Relaxed surfaces of Ce2P2O9 (Cmce)

Miller indices refer to the conventional cell with roughly a = 7.1 Å, b = 9.0 Å, c = 12.7 Å. A slab's termination, or an adsorbate's site, needn't be the most stable one. Unless it was free, the lattice is the bulk crystal's, which may come from another functional.

A (100) slab with H2O added as an adsorbate (12 Ce, 2 H, 55 O and 12 P atoms), relaxed in r2SCAN+U with the first 26 atoms held:
81
Lattice="9.053 0 0 0 12.6365 0 0 0 25.0729" pbc="T T F"
O 7.42 0.902 6.613
O 2.893 5.419 6.612
O 6.153 7.22 6.612
O 1.626 11.737 6.612
O 3.185 3.036 7.546
O 7.712 3.285 7.547
O 1.335 9.354 7.547
O 5.862 9.603 7.547
O 4.523 0.001 7.554
O 9.049 6.32 7.554
P 8.042 1.801 7.699
P 3.515 4.52 7.698
P 5.531 8.119 7.698
P 1.004 10.838 7.698
Ce 2.6 0.825 7.784
O 0.515 1.625 7.793
O 5.042 4.695 7.792
Ce 7.126 5.496 7.783
Ce 1.92 7.143 7.784
O 4.005 7.943 7.792
O 8.531 11.014 7.792
Ce 6.447 11.814 7.784
O 7.382 1.183 8.984
O 2.856 5.137 8.983
O 6.19 7.501 8.983
O 1.663 11.456 8.983
O 2.876 1.032 10.076
O 7.405 5.291 10.078
O 1.643 7.345 10.08
O 6.186 11.602 10.08
O 0.008 0.005 11.312
Ce 7.208 0.937 11.296
O 5.056 1.542 11.254
P 3.552 1.75 11.279
O 7.751 3.092 11.29
O 3.224 3.228 11.292
P 8.071 4.57 11.286
O 0.522 4.789 11.282
Ce 2.68 5.375 11.287
O 4.522 6.32 11.287
Ce 6.368 7.263 11.283
O 8.527 7.847 11.283
P 0.977 8.067 11.286
O 5.833 9.412 11.304
O 1.296 9.545 11.288
P 5.508 10.891 11.288
O 4.002 11.098 11.251
Ce 1.851 11.695 11.285
O 2.91 1.021 12.493
O 7.414 5.295 12.496
O 1.635 7.346 12.498
O 6.141 11.627 12.498
O 7.353 1.202 13.605
O 2.857 5.144 13.599
O 6.183 7.479 13.591
O 1.738 11.436 13.597
O 0.539 1.66 14.692
O 8.538 11.016 14.659
Ce 2.61 0.832 14.784
O 5.042 4.709 14.798
Ce 7.129 5.5 14.785
Ce 1.92 7.148 14.787
O 4.004 7.944 14.783
Ce 6.45 11.818 14.83
P 8.07 1.821 14.856
P 3.515 4.529 14.887
P 5.53 8.117 14.869
P 1.002 10.843 14.851
O 4.51 0.021 15.042
O 3.188 3.046 15.042
O 7.735 3.306 15.021
O 9.05 6.33 15.034
O 5.866 9.599 14.996
O 1.323 9.36 15.052
O 7.517 0.93 15.981
O 2.889 5.43 15.97
O 6.161 7.241 15.968
O 1.547 11.76 15.963
O 6.933 11.253 17.245
H 7.228 10.344 17.368
H 7.68 11.832 17.455

A (100) slab with H2O added as an adsorbate (12 Ce, 2 H, 55 O and 12 P atoms), relaxed in r2SCAN+U with the first 26 atoms held:
81
Lattice="9.053 0 0 0 12.6365 0 0 0 25.0729" pbc="T T F"
O 7.42 0.902 6.613
O 2.893 5.419 6.612
O 6.153 7.22 6.612
O 1.626 11.737 6.612
O 3.185 3.036 7.546
O 7.712 3.285 7.547
O 1.335 9.354 7.547
O 5.862 9.603 7.547
O 4.523 0.001 7.554
O 9.049 6.32 7.554
P 8.042 1.801 7.699
P 3.515 4.52 7.698
P 5.531 8.119 7.698
P 1.004 10.838 7.698
Ce 2.6 0.825 7.784
O 0.515 1.625 7.793
O 5.042 4.695 7.792
Ce 7.126 5.496 7.783
Ce 1.92 7.143 7.784
O 4.005 7.943 7.792
O 8.531 11.014 7.792
Ce 6.447 11.814 7.784
O 7.382 1.183 8.984
O 2.856 5.137 8.983
O 6.19 7.501 8.983
O 1.663 11.456 8.983
O 2.873 1.034 10.074
O 7.406 5.29 10.078
O 1.641 7.348 10.078
O 6.181 11.604 10.077
O 0.004 0.007 11.31
Ce 7.206 0.938 11.295
O 5.053 1.544 11.253
P 3.55 1.752 11.277
O 7.752 3.092 11.294
O 3.22 3.228 11.293
P 8.07 4.57 11.287
O 0.52 4.791 11.286
Ce 2.678 5.377 11.287
O 4.521 6.321 11.28
Ce 6.366 7.264 11.282
O 8.525 7.848 11.283
P 0.974 8.069 11.285
O 5.831 9.413 11.302
O 1.292 9.547 11.289
P 5.505 10.892 11.286
O 3.999 11.098 11.252
Ce 1.847 11.696 11.285
O 2.906 1.021 12.49
O 7.409 5.297 12.495
O 1.635 7.348 12.496
O 6.142 11.628 12.495
O 7.351 1.199 13.608
O 2.865 5.151 13.598
O 6.175 7.478 13.59
O 1.712 11.448 13.595
O 0.532 1.659 14.702
O 8.534 11.022 14.701
Ce 2.604 0.838 14.78
O 5.041 4.71 14.811
Ce 7.126 5.503 14.784
Ce 1.916 7.154 14.786
O 4.001 7.946 14.793
Ce 6.439 11.819 14.827
P 8.062 1.825 14.859
P 3.513 4.534 14.889
P 5.528 8.119 14.869
P 1 10.85 14.861
O 4.514 0.035 15.036
O 3.183 3.05 15.041
O 7.734 3.313 15.011
O 9.046 6.341 15.037
O 1.327 9.367 15.05
O 5.864 9.603 14.993
O 7.502 0.948 15.989
O 2.881 5.433 15.971
O 6.162 7.244 15.969
O 1.572 11.764 15.964
O 6.836 11.331 17.272
H 7.199 10.457 17.454
H 7.521 11.983 17.477

A (100) slab with NH3 added as an adsorbate (12 Ce, 3 H, 1 N, 54 O and 12 P atoms), relaxed in r2SCAN+U with the first 26 atoms held:
82
Lattice="9.053 0 0 0 12.6365 0 0 0 25.0729" pbc="T T F"
O 7.42 0.902 6.613
O 2.893 5.419 6.612
O 6.153 7.22 6.612
O 1.626 11.737 6.612
O 3.185 3.036 7.546
O 7.712 3.285 7.547
O 1.335 9.354 7.547
O 5.862 9.603 7.547
O 4.523 0.001 7.554
O 9.049 6.32 7.554
P 8.042 1.801 7.699
P 3.515 4.52 7.698
P 5.531 8.119 7.698
P 1.004 10.838 7.698
Ce 2.6 0.825 7.784
O 0.515 1.625 7.793
O 5.042 4.695 7.792
Ce 7.126 5.496 7.783
Ce 1.92 7.143 7.784
O 4.005 7.943 7.792
O 8.531 11.014 7.792
Ce 6.447 11.814 7.784
O 7.382 1.183 8.984
O 2.856 5.137 8.983
O 6.19 7.501 8.983
O 1.663 11.456 8.983
O 2.881 1.026 10.076
O 7.414 5.299 10.075
O 1.634 7.343 10.078
O 6.163 11.613 10.077
O 0.005 0.005 11.293
Ce 7.207 0.942 11.296
O 5.052 1.545 11.272
P 3.547 1.749 11.28
O 7.748 3.097 11.283
O 3.215 3.225 11.289
P 8.071 4.574 11.285
O 0.521 4.792 11.295
Ce 2.68 5.376 11.288
O 4.52 6.321 11.276
Ce 6.366 7.267 11.277
O 8.525 7.853 11.293
P 0.975 8.068 11.285
O 5.833 9.418 11.299
O 1.299 9.546 11.285
P 5.506 10.897 11.294
O 3.999 11.101 11.29
Ce 1.845 11.695 11.291
O 2.897 1.021 12.492
O 7.404 5.298 12.491
O 1.64 7.349 12.495
O 6.163 11.632 12.494
O 7.385 1.209 13.602
O 2.869 5.151 13.602
O 6.166 7.472 13.58
O 1.653 11.463 13.608
Ce 2.605 0.846 14.782
O 0.533 1.662 14.758
O 5.041 4.722 14.826
Ce 7.125 5.515 14.779
Ce 1.916 7.156 14.783
O 3.997 7.942 14.791
O 8.54 11.027 14.846
Ce 6.45 11.836 14.84
P 8.059 1.84 14.869
P 3.513 4.54 14.897
P 5.523 8.128 14.854
O 5.844 9.614 14.946
P 1.014 10.853 14.905
O 7.741 3.333 15.001
O 9.043 6.348 15.034
O 4.51 0.048 15.058
O 3.188 3.056 15.052
O 1.347 9.368 15.062
O 7.46 0.982 15.991
O 2.877 5.439 15.976
O 6.164 7.27 15.962
O 1.648 11.752 15.987
N 6.395 11.272 17.364
H 6.865 10.393 17.551
H 5.453 11.199 17.732
H 6.88 12.016 17.852

A (100) slab (12 Ce, 54 O and 12 P atoms), relaxed in r2SCAN+U with the first 26 atoms held:
78
Lattice="9.053 0 0 0 12.6365 0 0 0 25.0729" pbc="T T F"
O 7.42 0.902 6.613
O 2.893 5.419 6.612
O 6.153 7.22 6.612
O 1.626 11.737 6.612
O 3.185 3.036 7.546
O 7.712 3.285 7.547
O 1.335 9.354 7.547
O 5.862 9.603 7.547
O 4.523 0.001 7.554
O 9.049 6.32 7.554
P 8.042 1.801 7.699
P 3.515 4.52 7.698
P 5.531 8.119 7.698
P 1.004 10.838 7.698
Ce 2.6 0.825 7.784
O 0.515 1.625 7.793
O 5.042 4.695 7.792
Ce 7.126 5.496 7.783
Ce 1.92 7.143 7.784
O 4.005 7.943 7.792
O 8.531 11.014 7.792
Ce 6.447 11.814 7.784
O 7.382 1.183 8.984
O 2.856 5.137 8.983
O 6.19 7.501 8.983
O 1.663 11.456 8.983
O 2.884 1.023 10.078
O 7.408 5.299 10.078
O 1.642 7.344 10.077
O 6.166 11.615 10.078
O 0 0.005 11.286
Ce 7.209 0.95 11.286
O 5.049 1.536 11.281
P 3.545 1.747 11.286
O 7.75 3.1 11.287
O 3.217 3.224 11.286
P 8.07 4.579 11.288
O 0.52 4.797 11.289
Ce 2.682 5.375 11.288
O 4.523 6.323 11.281
Ce 6.367 7.267 11.287
O 8.528 7.849 11.284
P 0.978 8.065 11.286
O 5.832 9.418 11.292
O 1.299 9.544 11.283
P 5.506 10.896 11.29
O 4.003 11.109 11.289
Ce 1.842 11.693 11.288
O 2.886 1.026 12.497
O 7.404 5.299 12.496
O 1.64 7.346 12.496
O 6.167 11.621 12.497
O 7.38 1.19 13.591
O 2.86 5.143 13.594
O 6.193 7.508 13.594
O 1.663 11.461 13.593
Ce 2.598 0.831 14.793
O 0.516 1.635 14.776
O 5.043 4.704 14.795
Ce 7.126 5.507 14.795
Ce 1.922 7.149 14.793
O 4.006 7.953 14.783
O 8.529 11.021 14.786
Ce 6.447 11.825 14.794
P 8.043 1.811 14.873
P 3.516 4.526 14.882
P 5.532 8.129 14.877
P 1.003 10.843 14.878
O 4.523 0.01 15.023
O 3.186 3.041 15.032
O 7.713 3.296 15.025
O 9.051 6.327 15.018
O 1.332 9.359 15.031
O 5.861 9.614 15.026
O 7.424 0.913 15.961
O 2.891 5.425 15.966
O 6.154 7.233 15.965
O 1.625 11.744 15.963
